Relaxed structures: amorphous Si50Al33Y17 oxynitride with 30% N

A learned potential made each cell by melting and quenching, and DFT then relaxed it at 0 K.

A cell of the glass, with its volume free (Al13N18O43Si20Y7), relaxed in r2SCAN+rVV10:
101
Lattice="10.7391 0 0 0 10.7391 0 0 0 10.7391" pbc="T T T"
N 8.977 1.906 0.504
Si 10.589 5.318 0.488
O 8.78 8.393 0.649
Si 8.252 3.572 0.808
N 3.705 5.14 0.822
O 1.224 4.502 0.934
N 4.633 10.099 0.882
O 5.102 2.259 1.018
Si 2.878 9.996 0.98
O 10.447 10.539 0.972
Si 4.996 6.168 1.113
N 2.341 0.852 1.16
N 7.078 0.169 1.339
Y 6.646 8.62 1.444
Si 5.503 0.683 1.608
Si 9.9 1.078 1.793
O 9.972 6.075 1.763
O 6.225 5.558 1.94
Si 2.527 4.696 2.006
O 4.562 7.472 2.054
Al 9.351 7.736 2.145
O 2.219 8.97 2.053
O 0.301 2.154 2.228
N 8.167 3.844 2.448
Si 1.872 1.753 2.529
Al 4.535 2.774 2.676
N 2.767 3.173 2.738
Al 2.97 7.547 2.739
N 7.812 7.73 3.035
N 4.914 1.053 3.129
Si 6.808 4.583 3.106
N 2.29 5.9 3.145
O 9.485 0.438 3.254
O 10.553 7.84 3.455
O 5.486 3.817 3.645
O 1.882 0.841 3.947
Y 9.574 5.753 4.062
Y 0.519 9.671 4.142
O 7.314 5.426 4.428
O 2.977 7.931 4.543
O 6.831 10.514 4.539
Si 5.41 0.508 4.606
Al 7.081 7.215 4.556
Al 8.449 0.314 4.658
Al 2.435 6.18 4.913
O 5.562 7.858 5.071
N 4.194 10.323 5.306
Si 4.238 8.675 5.399
O 9.412 9.776 5.459
Al 2.604 0.459 5.576
O 5.532 1.868 5.622
O 0.84 6.03 5.647
N 8.361 1.846 5.71
O 8.501 7.214 5.662
O 10.02 4.032 5.842
O 3.698 5.699 6.159
O 1.549 9.929 6.152
Si 9.041 8.521 6.445
Si 9.618 2.556 6.525
O 0.289 1.753 6.58
Si 6.902 1.941 6.569
O 2.814 1.775 6.8
Y 4.345 3.532 6.817
Si 0.339 4.968 6.79
O 3.782 8.259 6.937
O 6.591 3.363 7.32
O 10.351 8.06 7.267
O 6.743 0.587 7.409
N 1.626 4.084 7.426
Si 4.054 6.72 7.439
O 7.803 8.982 7.395
Si 1.457 2.406 7.559
O 9.999 5.571 7.836
O 5.564 6.465 7.937
O 9.286 2.836 8.138
Y 1.678 8.799 8.083
Si 7.248 10.159 8.399
O 2.851 6.675 8.528
Y 7.948 4.7 8.644
Al 9.967 7.111 8.86
O 4.314 3.695 8.972
O 8.131 6.886 9.065
Al 6.431 7.52 9.101
N 5.881 9.367 9.14
N 1.154 2.058 9.232
O 4.199 1.116 9.498
O 0.052 8.623 9.537
N 8.492 10.522 9.515
O 6.658 1.527 9.735
Al 10.126 2.578 9.744
Y 2.441 4.846 9.655
N 2.799 9.827 9.91
Si 4.559 10.221 9.853
Al 5.409 2.705 10.036
O 0.427 6.209 10.004
Al 2.433 1.044 10.062
O 6.948 3.864 10.497
N 9.51 4.232 10.51
Al 9.704 9.543 10.477
O 5.754 6.973 10.634
Si 7.733 0.794 10.664

A cell of the glass, with its volume free (Al13N18O41Si19Y7), relaxed in r2SCAN+rVV10:
98
Lattice="10.6083 0 0 0 10.6083 0 0 0 10.6083" pbc="T T T"
O 10.161 7.78 0.049
Al 10.468 1.943 0.076
Si 4.315 4.996 0.093
Al 6.792 9.405 0.109
O 2.926 0.889 0.276
N 8.722 2.719 0.252
Si 1.842 10.323 0.43
Al 7.332 1.51 0.55
O 8.101 10.504 0.458
Al 2.838 2.567 0.621
O 7.141 7.776 0.709
N 0.276 0.267 0.789
O 5.789 5.398 0.77
O 8.974 5.273 0.862
Al 4.104 8.807 1.004
O 3.121 5.384 1.1
O 5.458 9.949 1.22
Si 6.26 6.715 1.549
Si 8.97 3.803 1.612
N 2.444 9.176 1.567
O 4.864 7.5 2.009
Y 9.176 7.59 1.998
N 6.521 1.541 2.239
N 10.337 3.008 2.279
O 2.847 3.034 2.393
Si 5.463 0.263 2.718
Al 2.812 4.782 2.713
Y 10.133 0.607 2.826
N 7.786 3.897 2.845
O 7.12 6.586 2.9
O 3.954 0.796 2.969
O 0.828 7.61 3.062
Si 1.918 8.873 3.132
O 8.995 9.402 3.22
Si 6.993 2.57 3.489
O 9.545 6.195 3.693
Al 4.531 7.193 3.736
Si 0.381 3.484 3.766
N 1.308 4.947 3.822
N 4.163 5.412 3.843
Al 3.002 1.901 3.906
Al 8.017 5.369 3.852
O 1.222 10.171 3.853
O 3.167 8.289 4.055
N 5.857 9.946 4.057
O 1.177 2.069 4.246
Si 0.471 6.42 4.206
O 8.181 1.614 4.349
N 5.983 3.085 4.783
O 9.799 3.645 4.936
Si 4.747 4.21 4.854
Y 7.808 9.874 4.973
O 3.398 3.298 5.19
O 5.459 7.466 5.196
O 3.033 0.893 5.527
O 7.542 5.657 5.465
Al 1.197 0.543 5.628
Si 8.977 2.393 5.613
N 0.81 6.898 5.749
Y 4.289 9.629 5.673
Si 6.272 6.379 6.067
N 9.976 1.184 6.19
Y 2.653 5.661 6.196
N 5.151 5.031 6.442
O 0.858 9.638 6.419
O 8.167 8.557 6.634
O 7.922 2.85 6.739
Al 6.232 3.264 6.732
Si 1.111 8.136 6.848
Al 3.039 2.529 6.899
O 5.834 9.588 7.1
O 1.587 1.539 7.343
N 2.77 7.96 7.382
O 4.79 2.336 7.605
N 2.441 4.127 7.628
Si 0.003 1.776 7.654
N 6.409 6.863 7.709
Si 6.93 8.546 7.665
O 10.287 3.33 8.093
Si 5.501 5.49 8.195
O 0.092 7.891 8.208
N 6.365 4.069 8.614
Al 1.16 4.079 8.849
O 10.146 1.076 9.031
Si 2.834 8.285 9.059
O 7.445 9.074 9.111
Si 5.34 2.743 9.201
Y 8.619 4.374 9.317
O 0.065 5.448 9.291
O 4.372 5.846 9.283
O 1.801 9.557 9.541
Y 9.688 9.66 9.526
Si 0.446 6.988 9.56
O 6.238 1.546 9.78
O 2.029 7.041 9.815
O 4.222 8.541 9.891
O 1.273 3.031 10.335
N 4.231 3.355 10.326

A cell of the glass, with its volume free (Al13N18O43Si20Y7), relaxed in r2SCAN+rVV10:
101
Lattice="10.6629 0 0 0 10.6629 0 0 0 10.6629" pbc="T T T"
N 0.222 3.216 0.013
O 0.969 0.616 0.098
Y 7.034 2.118 0.298
O 5.777 6.519 0.376
O 8.443 7.259 0.355
O 5.15 3.79 0.592
O 0.838 6.26 0.661
Si 1.014 9.799 0.739
O 8.521 3.735 0.892
O 9.006 1.258 1.004
O 2.571 9.445 0.976
Si 9.788 2.74 1.205
Si 5.183 5.29 1.324
Y 2.114 3.793 1.61
Al 9.076 8.358 1.64
O 6.24 0.87 1.923
N 3.655 5.721 1.869
O 7.654 9.278 2.11
N 10.598 9.695 2.096
Y 4.088 10.658 2.152
O 4.599 8.3 2.277
O 3.203 1.996 2.401
O 6.368 5.043 2.397
Si 0.643 6.459 2.352
Al 9.877 0.679 2.515
N 0.019 2.36 2.61
O 9.915 7.205 2.666
O 0.555 4.917 2.834
Si 7.095 10.587 2.938
Si 3.54 7.058 2.969
N 1.85 7.39 3.106
O 7.206 2.801 3.619
Al 0.844 8.906 3.614
Si 6.225 4.074 3.69
Al 5.844 8.205 3.726
N 8.505 0.576 3.752
O 4.708 3.561 3.787
O 2.218 10.08 3.766
Si 3.568 2.447 3.924
Al 0.257 3.558 4.02
N 6.023 9.999 4.137
O 2.179 3.33 4.321
N 4.528 7.079 4.398
O 7.435 7.681 4.377
Si 8.194 2.02 4.664
N 4.011 1.124 4.834
O 6.587 4.917 4.946
N 9.509 2.979 5.119
Si 2.745 0.055 5.152
N 10.537 9.007 5.223
Al 7.428 6.313 5.416
Y 8.237 9.619 5.503
N 0.544 4.892 5.843
Al 5.218 10.489 5.821
Al 2.215 4.218 5.928
O 7.407 1.4 6.001
O 3.898 4.962 6.021
Si 4.44 6.54 5.996
O 3.58 9.646 6.088
N 1.491 0.637 6.158
Si 9.719 4.171 6.321
N 8.633 5.461 6.51
Si 0.383 10.023 6.498
Y 10.447 7.025 6.705
O 6.316 9.287 6.682
N 6.048 6.591 6.827
O 3.23 7.15 6.858
O 9.712 0.138 7.113
N 2.834 2.957 7.078
O 8.383 8.016 7.16
O 6.152 3.539 7.269
Al 4.381 3.863 7.339
O 5.336 0.7 7.494
Si 2.102 1.552 7.483
Si 6.778 8.009 7.55
O 1.145 8.979 7.531
Al 6.666 1.87 7.589
Al 7.079 5.064 7.584
Al 2.912 8.655 7.611
O 9.608 3.434 7.818
Al 9.569 1.66 8.046
O 0.734 1.724 8.494
O 2.957 0.685 8.564
O 4.253 9.275 8.562
O 7.946 1.629 8.81
O 0.148 6.498 8.841
Si 4.505 0.263 8.949
O 4.319 4.534 8.935
O 6.579 8.003 9.193
N 7.517 5.368 9.284
O 5.227 2.033 9.422
O 2.525 7.533 9.47
Y 9.594 4.912 9.841
Si 4.249 3.28 9.938
Si 1.028 7.261 9.971
Si 1.282 2.057 10.079
Si 7.179 6.742 10.134
N 2.756 2.758 10.37
O 0.325 8.672 10.413
Y 4.278 8.27 10.534
O 4.825 10.513 10.533

A cell of the glass, with its volume free (Al14N18O43Si20Y6), relaxed in r2SCAN+rVV10:
101
Lattice="10.7541 0 0 0 10.7541 0 0 0 10.7541" pbc="T T T"
O 8.407 10.034 0.12
Si 0.398 1.315 0.238
O 5.361 9.35 0.202
Si 6.02 2.518 0.281
O 1.111 5.388 0.411
O 3.003 7.794 0.428
N 9.264 4.391 0.534
Y 8.784 6.537 0.468
Si 9.904 9.359 0.618
Al 8.165 1.076 0.662
Al 2.036 3.885 0.816
N 0.177 10.617 1.083
O 7.394 2.65 1.307
O 7.075 7.528 1.287
N 1.033 2.477 1.369
O 4.877 2.32 1.462
N 3.421 4.742 1.62
Si 8.521 3.749 1.885
Y 2.022 6.633 2.049
O 7.372 0.098 2.086
N 9.404 8.497 2.08
Al 7.583 8.924 2.145
Y 5.452 6.372 2.158
Si 4.389 3.617 2.383
O 7.825 5.064 2.533
O 3.037 0.103 2.635
Al 1.282 10.591 2.591
N 9.386 2.727 2.949
Si 0.334 2.596 2.952
O 1.154 8.842 3.018
O 5.489 4.457 3.216
Si 10.431 8.279 3.41
O 3.54 2.723 3.498
Si 6.709 0.026 3.58
O 0.63 1.131 3.64
O 0.064 6.635 3.603
O 3.559 6.801 3.626
N 6.482 9.137 3.625
Si 3.66 1.084 3.697
N 0.874 3.971 3.931
O 5.307 0.879 4.029
O 6.617 6.648 4.166
Al 7.156 4.887 4.258
O 7.126 3.071 4.5
Si 10.637 5.22 4.52
O 7.736 0.729 4.611
Al 8.693 2.283 4.612
O 9.858 9.01 4.732
O 9.062 5.062 4.892
Si 6.303 8.05 4.928
O 2.838 1.142 5.089
Si 3.665 6.886 5.257
Al 6.223 1.871 5.438
Y 2.59 3.401 5.472
O 3.963 5.247 5.76
N 4.845 7.983 5.759
O 6.728 4.933 6.079
O 0.542 5.557 6.05
O 7.339 8.566 6.088
N 2.403 7.576 6.21
O 9.045 2.576 6.344
Si 10.134 9.45 6.287
N 4.869 2.791 6.385
O 0.643 10.417 6.406
Al 2.104 0.486 6.517
Si 5.263 4.463 6.635
N 6.424 0.602 6.903
Si 0.994 6.969 6.853
O 8.896 10.287 7.008
N 10.365 8.004 7.122
Al 3.769 8.705 7.088
Si 7.256 9.839 7.073
O 3.609 10.51 7.077
Y 8.768 4.799 7.168
O 2.014 2.078 7.396
Al 4.756 1.18 7.509
Y 8.351 1.498 8.148
O 5.282 5.021 8.098
N 0.963 6.603 8.557
O 6.981 9.391 8.588
Si 10.181 7.447 8.77
N 3.767 8.319 8.83
O 8.185 3.519 8.852
O 10.621 4.058 8.864
O 8.94 6.384 8.86
O 4.016 1.623 9.029
Si 2.456 1.994 9.014
Al 1.319 4.953 9.401
O 3.048 5.574 9.37
Al 2.463 7.24 9.462
Al 4.746 5.216 9.698
O 1.445 0.972 9.751
O 2.216 3.381 9.82
Si 9.47 3.504 9.912
Al 6.647 10.133 10.11
N 6.698 1.204 10.173
N 9.616 1.795 10.31
Si 4.471 8.17 10.34
N 10.273 8.188 10.255
O 5.694 3.988 10.504
O 5.209 6.696 10.569

A cell of the glass, with its volume free (Al12N18O40Si20Y6), relaxed in r2SCAN+rVV10:
96
Lattice="10.4839 0 0 0 10.4839 0 0 0 10.4839" pbc="T T T"
Al 8.513 6.152 0.028
O 5.967 10.34 0.166
O 5.629 2.938 0.476
N 9.392 4.882 0.987
Si 0.48 5.54 1.123
O 7.214 6.825 1.118
N 2.779 8.811 1.129
Si 8.967 3.254 1.22
Al 1.149 1.495 1.321
O 3.453 4.888 1.305
Si 5.673 6.142 1.273
Si 1.034 8.78 1.256
Y 4.302 1.013 1.374
N 0.439 7.229 1.637
Y 6.802 8.934 1.753
O 8.146 0.372 1.852
O 2.57 2.387 1.959
Si 6.135 3.325 2.016
N 0.461 10.271 1.994
N 10.2 2.314 2.14
O 4.995 7.403 2.075
Si 2.652 4.023 2.344
O 5.83 4.898 2.301
N 7.741 3.056 2.38
Si 3.726 8.424 2.51
Si 9.615 0.676 2.574
N 1.125 4.702 2.591
O 4.708 9.749 2.707
N 5.517 1.994 3.028
Al 7.367 1.518 3.353
Al 0.055 3.531 3.559
O 3.453 3.999 3.739
N 2.761 7.815 3.734
O 7.518 9.121 3.702
Y 0.728 6.678 3.873
O 9.021 1.037 4.091
O 9.538 4.789 4.33
Al 4.874 1.677 4.764
O 0.802 2.679 4.97
O 9.801 7.754 5.012
Si 4.037 4.576 5.12
Si 7.256 9.583 5.179
N 6.459 0.671 5.347
O 5.291 3.505 5.332
N 4.46 6.184 5.321
Si 3.177 7.412 5.326
N 3.155 1.207 5.599
Si 8.798 4.709 5.768
O 0.844 9.935 5.836
O 1.832 6.665 5.937
O 6.348 8.412 5.881
Si 2.124 2.574 5.967
O 8.131 3.208 5.989
O 7.289 5.439 5.953
Al 6.079 6.688 5.96
Si 10.062 8.846 6.105
O 8.678 9.779 6.089
O 2.878 4.018 6.15
N 3.55 8.828 6.252
Si 2.505 10.179 6.312
Y 9.718 1.473 6.435
Al 6.502 3.73 6.649
O 9.835 4.982 6.93
Si 6.537 0.956 7.067
O 1.452 2.372 7.45
Al 5.019 8.685 7.388
O 5.691 2.287 7.452
O 10.233 8.166 7.598
O 7.968 1.37 7.679
O 5.579 6.994 7.688
Y 0.946 5.906 7.95
O 2.186 10.393 7.929
N 6.018 10.133 7.952
O 5.85 4.444 8.177
O 10.065 0.276 8.377
Al 2.557 2.212 8.945
Si 6.017 5.936 8.878
Si 1.017 0.083 9.086
O 3.401 3.782 9.117
O 7.58 6.037 9.079
O 2.701 6.741 9.067
O 4.203 8.992 9.099
Al 5.063 3.022 9.192
Si 9.929 8.303 9.241
Si 5.024 10.418 9.284
N 4.171 1.35 9.427
O 9.959 6.725 9.564
Y 8.157 0.572 9.714
Al 2.784 8.279 9.841
N 0.921 9.001 9.889
O 8.639 8.917 9.977
N 1.454 1.334 10.08
Al 3.196 5.299 10.097
N 5.035 5.957 10.213
O 8.699 2.486 10.32
O 1.359 5.048 10.301

A cell of the glass, with its volume free (Al13N18O41Si19Y7), relaxed in r2SCAN+rVV10:
98
Lattice="10.5606 0 0 0 10.5606 0 0 0 10.5606" pbc="T T T"
O 5.612 6.575 0.229
N 6.883 3.258 0.333
N 7.968 7.891 0.326
Al 3.633 9.547 0.431
N 9.777 2.954 0.539
O 3.995 3.261 0.486
Al 4.277 5.239 0.667
N 5.441 9.308 0.686
Si 8.347 3.934 0.767
N 0.429 7.153 0.8
Si 6.378 0.134 0.952
Si 6.322 7.855 0.975
Si 1.319 5.687 1.089
O 9.865 9.515 1.059
Al 0.96 10.181 1.162
Si 9.48 7.91 1.294
Al 5.467 3.022 1.465
N 2.887 6.131 1.532
O 5.455 1.292 1.576
O 2.365 9.188 1.758
Al 0.334 2.786 1.962
N 1.185 1.163 2.133
O 0.918 4.492 2.146
O 5.203 4.598 2.132
O 8.221 4.71 2.137
O 7.43 10.264 2.14
Al 2.364 7.571 2.555
O 6.131 7.691 2.613
N 9.118 7.608 2.925
Si 2.004 1.152 3.614
O 10.226 2.952 3.589
Al 7.475 7.547 3.723
Si 7.575 10.547 3.717
O 3.617 7.633 3.817
Al 8.169 4.723 3.852
O 1.117 7.046 3.896
O 3.136 0.108 3.998
O 8.907 0.771 3.993
O 2.47 2.667 4.021
Y 4.841 5.63 3.959
O 6.27 0.926 4.109
Y 4.801 9.418 4.054
Si 10.044 7.014 4.183
O 9.71 5.406 4.351
O 7.026 5.976 4.404
O 7.654 3.184 4.498
Y 1.16 4.55 4.531
O 5.072 3.285 4.638
Si 9.804 1.883 4.69
N 7.395 9.163 4.681
O 0.676 0.851 4.877
Si 6.347 2.364 4.943
Al 3.452 3.152 5.493
N 3.265 5.089 5.55
N 9.437 7.589 5.688
Y 2.605 7.319 5.907
O 4.89 8.341 5.982
Si 8.416 8.906 6.075
O 1.48 9.138 6.122
N 9.677 2.601 6.173
Si 0.557 10.388 6.289
O 1.731 3.209 6.388
O 9.479 10.126 6.449
O 6.458 1.839 6.474
O 0.704 5.88 6.549
O 3.883 1.79 6.553
Si 9.94 6.668 7.097
Si 0.511 2.46 7.168
Si 5.77 8.768 7.309
Si 5.171 1.346 7.379
Al 8.892 3.705 7.425
O 8.685 5.507 7.352
N 7.484 8.636 7.478
N 0.857 0.86 7.589
O 5.273 10.293 7.612
Y 2.215 4.718 8.036
O 2.38 7.004 8.148
N 10.548 3.594 8.32
O 5.365 7.618 8.406
O 7.884 2.753 8.463
N 10.082 7.643 8.518
N 5.257 2.107 8.919
O 2.453 2.55 9.002
Y 7.517 6.629 9.029
Al 1.867 0.714 9.076
Al 3.897 7.044 9.159
Y 9.119 9.593 9.285
O 3.889 5.321 9.453
Al 1.205 7.889 9.494
Si 6.847 2.235 9.557
O 0.894 9.883 9.822
Si 3.788 2.13 9.876
Si 10.297 4.026 9.889
O 2.986 8.244 10.035
O 8.889 4.99 10.075
N 3.255 0.566 10.236
O 7.263 0.652 10.162
O 1.116 4.896 10.181
